Relaxed surfaces of CaBa2B2N4 (R-3m)

Miller indices refer to the conventional cell with roughly a = 11.1 Å, c = 12.7 Å. A slab's termination, or an adsorbate's site, needn't be the most stable one. Unless it was free, the lattice is the bulk crystal's, which may come from another functional.

A (10-14) slab (24 B, 24 Ba, 12 Ca and 48 N atoms), relaxed in r2SCAN with the first 52 atoms held:
108
Lattice="11.1367 0 0 0 13.5526 0 0 0 28.9741" pbc="T T F"
N 0 3.288 11.94
N 3.807 7.718 12.031
N 7.33 7.718 12.031
N 3.859 0.919 12.195
N 7.278 0.919 12.195
Ba 2.917 3.502 12.406
Ba 8.219 3.502 12.406
B 2.784 0.174 12.467
B 8.353 0.174 12.467
B 2.784 6.951 12.467
B 8.353 6.951 12.467
Ba 2.651 10.4 12.529
Ba 8.486 10.4 12.529
N 1.71 12.983 12.739
N 9.427 12.983 12.739
N 1.762 6.184 12.903
N 9.375 6.184 12.903
N 5.568 10.613 12.995
N 5.568 3.729 13.13
Ca 5.568 1.405 13.861
Ba 0 1.204 13.978
Ca 0 4.75 13.99
B 5.568 4.75 13.99
Ba 0 8.297 14.001
B 5.568 11.526 13.99
Ca 5.568 8.096 14.118
N 5.568 5.772 14.849
N 5.568 12.44 14.985
N 1.762 3.317 15.076
N 9.375 3.317 15.076
N 1.71 10.07 15.24
N 9.427 10.07 15.24
B 2.784 2.55 15.512
B 8.353 2.55 15.512
B 2.784 9.326 15.512
B 8.353 9.326 15.512
Ba 2.651 12.653 15.45
Ba 8.486 12.653 15.45
Ba 2.917 5.998 15.574
Ba 8.219 5.998 15.574
N 3.859 8.582 15.784
N 7.278 8.582 15.784
N 3.807 1.782 15.948
N 7.33 1.782 15.948
N 0 6.212 16.04
N 0 12.88 16.175
Ca 0 10.556 16.906
B 0 0.349 17.034
Ca 5.568 0.349 17.034
Ba 5.568 3.896 17.046
B 0 7.125 17.034
Ba 5.568 10.355 17.023
Ba 0 4.05 7.908
Ca 0 13.101 8.174
N 1.657 5.517 9.125
N 9.479 5.517 9.125
N 1.812 12.276 9.215
N 9.324 12.276 9.215
B 2.661 4.668 9.416
B 8.476 4.668 9.416
Ba 2.414 8.059 9.357
Ba 8.722 8.059 9.357
B 2.79 11.402 9.542
B 8.347 11.402 9.542
Ba 2.774 1.267 9.613
Ba 8.363 1.267 9.613
N 0 1.694 9.738
N 3.602 3.799 9.781
N 7.534 3.799 9.781
N 3.738 10.556 9.99
N 7.399 10.556 9.99
N 0 8.116 10.099
B 0 2.501 10.848
Ba 5.568 5.283 10.852
B 0 9.174 10.924
Ca 0 5.857 10.966
Ca 5.568 9.23 11.094
Ba 5.568 12.552 11.082
Ca 0 12.378 11.205
N 0 10.147 11.814
Ca 0 3.636 17.038
N 0 1.423 17.832
N 3.686 5.804 18.145
N 7.45 5.804 18.145
N 3.923 12.692 18.119
N 7.213 12.692 18.119
N 0 7.866 18.151
N 1.998 10.869 18.25
N 9.139 10.869 18.25
B 2.944 11.778 18.297
B 8.193 11.778 18.297
B 2.712 4.959 18.49
B 8.425 4.959 18.49
N 1.669 4.151 18.724
N 9.468 4.151 18.724
Ba 2.754 8.493 18.655
Ba 8.383 8.493 18.655
Ba 2.557 1.577 18.754
Ba 8.58 1.577 18.754
N 5.568 1.546 19.136
N 5.568 8.495 19.35
Ca 5.568 6.158 19.519
B 5.568 2.735 19.777
Ba 0 5.662 19.843
Ca 5.568 12.779 19.856
B 5.568 9.601 20.13
N 5.568 3.99 20.171
N 5.568 10.753 20.773

A (01-12) slab (12 B, 12 Ba, 6 Ca and 24 N atoms), relaxed in r2SCAN with the first 23 atoms held:
54
Lattice="7.7232 0 0 0 11.1367 0 0 0 24.9641" pbc="T T F"
Ba 1.578 0 10.73
Ca 5.258 0 10.735
B 3.402 2.784 10.848
B 7.264 2.784 10.848
B 3.402 8.353 10.848
B 7.264 8.353 10.848
Ca 1.546 5.568 10.961
Ba 5.227 5.568 10.966
N 3.159 3.859 11.602
N 3.159 7.278 11.602
N 7.136 1.762 11.721
N 7.136 9.375 11.721
N 0.694 5.568 13.243
N 4.595 0 13.412
B 3.249 0 13.52
Ca 7.111 0 13.52
Ba 1.404 2.917 13.51
Ba 5.094 2.917 13.53
B 7.111 5.568 13.52
Ba 1.404 8.219 13.51
Ba 5.094 8.219 13.53
N 1.903 0 13.628
N 5.805 5.568 13.796
N 1.062 0 8.029
B 7.461 0 8.193
Ba 5.451 2.505 8.234
N 4.805 5.568 8.218
Ba 5.451 8.632 8.234
Ba 1.741 2.71 8.277
B 3.452 5.568 8.252
Ba 1.741 8.426 8.277
N 2.095 5.568 8.375
Ca 7.329 5.568 8.367
N 6.144 0 8.489
N 7.389 3.723 9.851
N 7.389 7.413 9.851
N 3.646 1.777 9.973
N 3.646 9.359 9.973
N 7.173 1.573 15.19
N 7.173 9.564 15.19
N 3.317 3.934 15.395
N 3.317 7.202 15.395
B 7.04 2.726 15.882
B 7.04 8.41 15.882
Ca 1.37 0 16.027
Ca 5.128 5.568 16.006
B 3.172 2.773 16.057
B 3.172 8.363 16.057
N 6.855 3.933 16.379
Ba 1.228 5.568 16.406
N 6.855 7.204 16.379
N 2.991 1.556 16.546
N 2.991 9.58 16.546
Ba 5.045 0 16.587

A (0001) slab (18 B, 18 Ba, 9 Ca and 36 N atoms), relaxed in r2SCAN with the first 36 atoms held:
81
Lattice="11.1367 0 0 5.5683 9.6446 0 0 0 29.9471" pbc="T T F"
N 9.375 5.413 12.179
N 12.898 5.413 12.179
N 11.137 8.464 12.179
B 5.568 0 12.834
B 2.784 4.822 12.834
B 8.353 4.822 12.834
N 5.568 1.181 13.49
N 3.807 4.232 13.49
N 7.33 4.232 13.49
Ba 2.651 1.531 13.865
Ba 8.486 1.531 13.865
Ba 5.568 6.584 13.865
Ca 11.137 6.43 14.039
N 11.137 1.974 14.48
N 7.278 8.658 14.48
N 14.995 8.658 14.48
Ca 5.568 3.215 14.974
B 11.137 3.215 14.974
B 8.353 8.037 14.974
B 13.921 8.037 14.974
N 11.137 4.456 15.467
N 9.427 7.417 15.467
N 12.846 7.417 15.467
Ca 0 0 15.908
Ba 8.486 4.899 16.083
Ba 13.788 4.899 16.083
Ba 11.137 9.491 16.083
N 3.807 2.198 16.457
N 7.33 2.198 16.457
N 5.568 5.249 16.457
B 2.784 1.607 17.113
B 8.353 1.607 17.113
B 5.568 6.43 17.113
N 1.762 1.017 17.769
N 9.375 1.017 17.769
N 5.568 7.61 17.769
B 13.536 7.815 8.937
N 14.678 8.474 8.967
N 12.398 7.158 9.249
Ba 5.74 0.285 9.454
Ba 3.117 4.829 9.454
Ba 7.918 4.572 9.685
Ca 16.481 9.515 9.904
N 3.908 2.257 10.15
N 7.206 2.226 10.286
N 5.531 5.127 10.286
B 2.789 1.61 10.502
B 8.354 1.677 10.709
B 5.629 6.396 10.709
N 1.688 0.974 10.942
Ca 11.181 6.455 10.957
N 9.466 1.18 11.241
N 5.755 7.608 11.241
Ca 5.459 3.152 11.757
Ba 14.064 8.12 11.778
Ba 11.235 3.002 11.977
Ba 8.217 8.229 11.977
Ba 13.807 7.972 18.04
Ca 5.507 3.179 18.289
Ba 11.255 3.449 18.351
Ba 8.614 8.023 18.351
N 9.393 5.423 18.589
N 13.074 5.567 18.666
N 11.359 8.539 18.666
Ca 0.083 0.048 19.166
B 8.354 4.823 19.167
B 5.648 0.081 19.279
B 2.895 4.851 19.279
N 7.266 4.195 19.632
N 5.514 1.316 19.776
N 3.896 4.117 19.776
Ca 11.026 6.366 20.204
Ba 8.095 1.931 20.499
Ba 5.72 6.045 20.499
Ba 3.011 1.739 20.687
N 10.797 1.73 20.661
N 6.897 8.485 20.661
B 11.093 2.973 21.097
N 11.399 4.256 21.123
N 9.385 7.744 21.123
B 8.121 8.121 21.097

A (02-21) slab (18 B, 18 Ba, 9 Ca and 36 N atoms), relaxed in r2SCAN with the first 42 atoms held:
81
Lattice="10.7036 0 0 -4.9099 9.511 0 0 0 31.0005" pbc="T T F"
Ba 2.442 1.617 12.127
Ca 8.025 1.631 12.116
Ba 5.477 6.6 12.127
N 3.555 4.355 12.323
N 5.316 1.219 12.414
N 7.149 4.228 12.414
B 5.131 0.135 13.197
B 2.676 4.89 13.197
B 8.028 4.89 13.197
N -1.797 5.552 13.981
N 0.036 8.561 13.981
N 1.797 5.425 14.072
Ba -0.125 3.18 14.268
Ca -2.674 8.149 14.278
Ba 2.91 8.163 14.268
N 8.574 1.297 14.467
Ba 5.227 3.336 14.484
N 1.688 0.974 14.7
N 5.703 7.564 14.7
B 2.455 1.765 15.455
B 7.807 1.765 15.455
Ca 0 6.52 15.455
B 5.352 6.52 15.455
N 3.222 2.555 16.209
N 5.001 5.476 16.209
Ba 10.387 0.193 16.425
N 7.04 2.232 16.442
Ba 5.035 0.349 16.641
Ca 2.674 4.891 16.631
Ba 7.793 4.877 16.641
N -1.797 7.615 16.837
N -0.036 4.479 16.928
N 1.797 7.488 16.928
B -0.221 3.395 17.712
B -2.676 8.15 17.712
B 2.676 8.15 17.712
N -0.406 2.31 18.495
N 3.555 8.812 18.495
N -3.555 8.685 18.586
Ba 2.468 1.912 18.782
Ca 7.588 1.898 18.793
Ba 5.227 6.44 18.782
Ba -2.364 5.414 9.226
B 5.243 5.52 9.235
N 4.564 4.364 9.285
N 5.982 6.634 9.397
Ba 0.556 9.221 9.396
Ba 5.614 9.315 9.836
N -1.449 7.815 9.861
Ca 2.453 5.039 10
N 0.154 4.444 10.191
N 1.935 7.29 10.243
B -0.109 3.263 10.778
B -2.32 8.18 10.816
B 2.824 8.047 10.891
Ca 5.353 3.351 11.169
N -0.326 2.104 11.431
N 3.658 8.856 11.542
N -3.147 8.527 11.803
Ba -0.06 6.489 12.023
N 2.781 4.673 18.921
Ba 0.382 6.302 19.048
N 5.194 1.288 19.183
N 7.02 4.338 19.186
B 5.043 0.155 19.882
Ca 10.242 0.294 19.887
B 7.962 4.964 19.912
B 2.989 5.351 20.059
N -0.016 8.51 20.543
N -1.769 5.614 20.575
Ca -2.268 7.94 20.802
N 3.366 6.154 21.048
N 8.601 1.408 21.058
Ba 4.771 3.221 21.373
N 2.077 2.405 21.482
Ba -0.456 3.433 21.558
N -3.81 9.441 21.614
B 1.645 1.147 21.669
Ba 2.337 8.493 21.77
B 7.616 1.802 21.897
N 6.582 1.999 22.684

A (10-10) slab (24 B, 24 Ba, 12 Ca and 48 N atoms), relaxed in r2SCAN with the first 52 atoms held:
108
Lattice="11.1367 0 0 0 12.8357 0 0 0 29.9001" pbc="T T F"
N 3.807 5.762 12.132
N 7.33 5.762 12.132
N 0 10.041 12.295
N 0 3.785 12.356
Ba 2.917 9.666 12.645
Ba 8.219 9.666 12.645
B 2.784 0 12.722
B 8.353 0 12.722
B 2.784 6.418 12.722
B 8.353 6.418 12.722
Ba 2.651 3.17 12.799
Ba 8.486 3.17 12.799
N 5.568 2.795 13.149
N 5.568 9.05 13.089
N 1.71 0.493 13.343
N 9.427 0.493 13.343
N 1.762 7.074 13.313
N 9.375 7.074 13.313
Ba 5.568 11.727 14.176
B 5.568 2.139 14.33
Ca 0 5.213 14.33
Ca 0 8.557 14.33
B 5.568 8.557 14.33
Ca 0 11.901 14.33
Ba 5.568 5.388 14.484
N 1.71 3.785 15.317
N 9.427 3.785 15.317
N 1.762 10.041 15.347
N 9.375 10.041 15.347
N 5.568 1.484 15.51
N 5.568 8.064 15.57
Ba 2.651 1.109 15.86
Ba 8.486 1.109 15.86
B 2.784 4.279 15.937
B 8.353 4.279 15.937
B 2.784 10.696 15.937
B 8.353 10.696 15.937
Ba 2.917 7.448 16.014
Ba 8.219 7.448 16.014
N 0 0.493 16.304
N 0 7.074 16.364
N 3.807 11.352 16.527
N 7.33 11.352 16.527
N 3.859 4.772 16.558
N 7.278 4.772 16.558
Ba 0 3.17 17.391
B 0 0 17.545
Ca 5.568 0 17.545
Ca 5.568 3.344 17.545
B 0 6.418 17.545
Ca 5.568 9.491 17.545
Ba 0 9.666 17.698
Ca 0 0.356 8.317
Ca 0 9.097 8.285
N 1.707 7.743 8.952
N 9.429 7.743 8.952
N 1.92 1.217 9.203
N 9.217 1.217 9.203
Ba 2.411 5.136 9.191
Ba 8.726 5.136 9.191
B 2.75 8.382 9.514
B 8.386 8.382 9.514
Ba 3.011 11.594 9.588
Ba 8.126 11.594 9.588
B 2.903 2.009 9.679
B 8.234 2.009 9.679
N 0 11.164 9.819
N 0 4.814 9.892
N 3.725 9.04 10.147
N 7.412 9.04 10.147
N 3.839 2.814 10.221
N 7.298 2.814 10.221
B 0 4.263 11.115
Ca 5.568 7.884 11.125
B 0 10.606 11.076
Ba 0 7.295 11.185
Ca 5.568 4.247 11.261
Ba 0 1.137 11.431
Ca 5.568 1.19 11.365
N 3.841 12.382 12.012
N 7.295 12.382 12.012
N 3.986 1.308 18.533
N 7.151 1.308 18.533
N 3.816 8.099 18.53
N 7.321 8.099 18.53
N 0 12.182 18.71
N 0 6.029 18.825
B 2.992 2.162 18.857
B 8.145 2.162 18.857
N 2.021 3.003 19.131
N 9.116 3.003 19.131
Ba 2.961 5.369 19.236
Ba 8.175 5.369 19.236
B 2.77 8.613 19.184
B 8.367 8.613 19.184
N 5.568 11.015 19.323
Ba 2.618 11.837 19.52
Ba 8.519 11.837 19.52
N 5.568 4.312 19.65
N 1.723 9.132 19.839
N 9.414 9.132 19.839
Ca 0 7.77 20.409
B 5.568 11.665 20.498
B 5.568 5.194 20.669
Ba 5.568 8.493 20.715
Ba 5.568 1.904 20.789
N 5.568 6.144 21.58
N 5.568 12.344 21.633

A (11-23) slab (24 B, 24 Ba, 12 Ca and 48 N atoms), relaxed in r2SCAN with the first 53 atoms held:
108
Lattice="7.7232 0 0 0.3062 17.5387 0 0 0 30.9364" pbc="T T F"
N 7.442 16.509 12.333
N 7.392 4.806 12.366
Ba 1.71 11.508 12.611
Ba 5.4 11.502 12.63
Ca 1.546 2.828 12.768
Ba 5.227 2.826 12.773
N 3.159 1.004 12.858
N 3.645 6.767 13.118
N 4.902 14.316 13.406
B 3.402 5.514 13.509
B 7.264 5.514 13.509
B 3.555 14.283 13.509
Ca 7.417 14.283 13.509
N 2.209 14.25 13.612
N 3.159 4.261 13.9
Ba 1.578 8.202 14.245
Ca 5.258 8.2 14.25
N 3.645 10.024 14.16
Ba 1.71 17.065 14.388
Ba 5.4 17.059 14.407
N 7.136 6.222 14.652
N 7.392 12.057 14.685
N 0.694 2.133 14.942
B 7.111 2.048 15.205
B 3.402 10.818 15.205
B 7.264 10.818 15.205
N 5.805 1.964 15.469
N 7.136 9.578 15.725
N 7.392 15.413 15.759
Ba 1.404 4.576 16.004
Ba 5.094 4.57 16.022
Ca 1.546 13.435 16.161
Ba 5.227 13.433 16.166
N 3.159 11.611 16.251
N 3.645 17.374 16.511
N 4.595 7.385 16.799
B 3.249 7.352 16.902
Ca 7.111 7.352 16.902
B 3.402 16.121 16.902
B 7.264 16.121 16.902
N 1.903 7.319 17.005
N 3.159 14.868 17.293
Ba 1.272 1.27 17.637
Ca 4.952 1.269 17.643
N 3.339 3.093 17.552
Ba 1.404 10.134 17.781
Ba 5.094 10.128 17.8
N 7.136 16.829 18.045
N 7.086 5.126 18.078
N 0.694 12.74 18.335
B 3.096 3.886 18.598
B 6.958 3.886 18.598
B 7.111 12.656 18.598
Ba 5.9 10.836 8.003
N 7.225 8.65 8.403
B 7.293 15.866 8.53
N 0.6 16.724 8.524
B 7.22 7.363 8.776
N 6.176 15.251 8.89
N 7.091 6.177 9.385
Ca 1.391 9.778 9.369
N 7.852 11.659 9.39
Ba 5.512 0.444 9.53
Ba 1.754 1.036 9.529
N 3.823 10.264 9.6
N 4.725 3.144 10.075
B 3.694 11.522 10.082
B 3.419 3.464 10.183
Ca 6.97 4.009 10.173
N 2.089 3.621 10.369
B 7.507 12.438 10.396
Ba 1.624 14.83 10.474
Ba 4.988 7.784 10.582
N 3.636 12.719 10.687
Ca 5.233 14.599 10.911
N 3.749 16.764 10.861
Ba 1.538 6.189 11.013
N 7.43 1.453 11.318
N 7.29 13.196 11.483
N 1.204 8.943 11.559
B 3.312 0.091 11.879
B 7.314 0.21 11.852
B 7.625 8.959 11.87
N 6.374 8.969 12.329
N 5.79 12.723 18.818
N 7.203 8.205 19.105
N 6.832 2.676 19.235
Ca 1.373 6.707 19.271
Ba 1.323 15.036 19.277
Ba 4.9 15.135 19.548
N 2.856 4.586 19.734
Ba 5.033 6.728 19.719
Ca 6.889 0.397 20.045
B 6.976 9.195 20.006
N 3.154 10.484 19.979
N 4.42 0.605 20.161
B 3.065 0.657 20.291
B 3.047 9.18 20.272
N 1.735 0.875 20.356
N 2.921 7.864 20.407
N 6.651 10.247 20.731
Ca 4.862 11.791 20.805
Ba 4.729 3.055 20.89
Ba 1.057 3.301 21.06
Ba 1.101 11.698 21.267
N 3.648 13.749 21.278
B 2.43 14.144 21.694
N 1.104 14.318 21.714
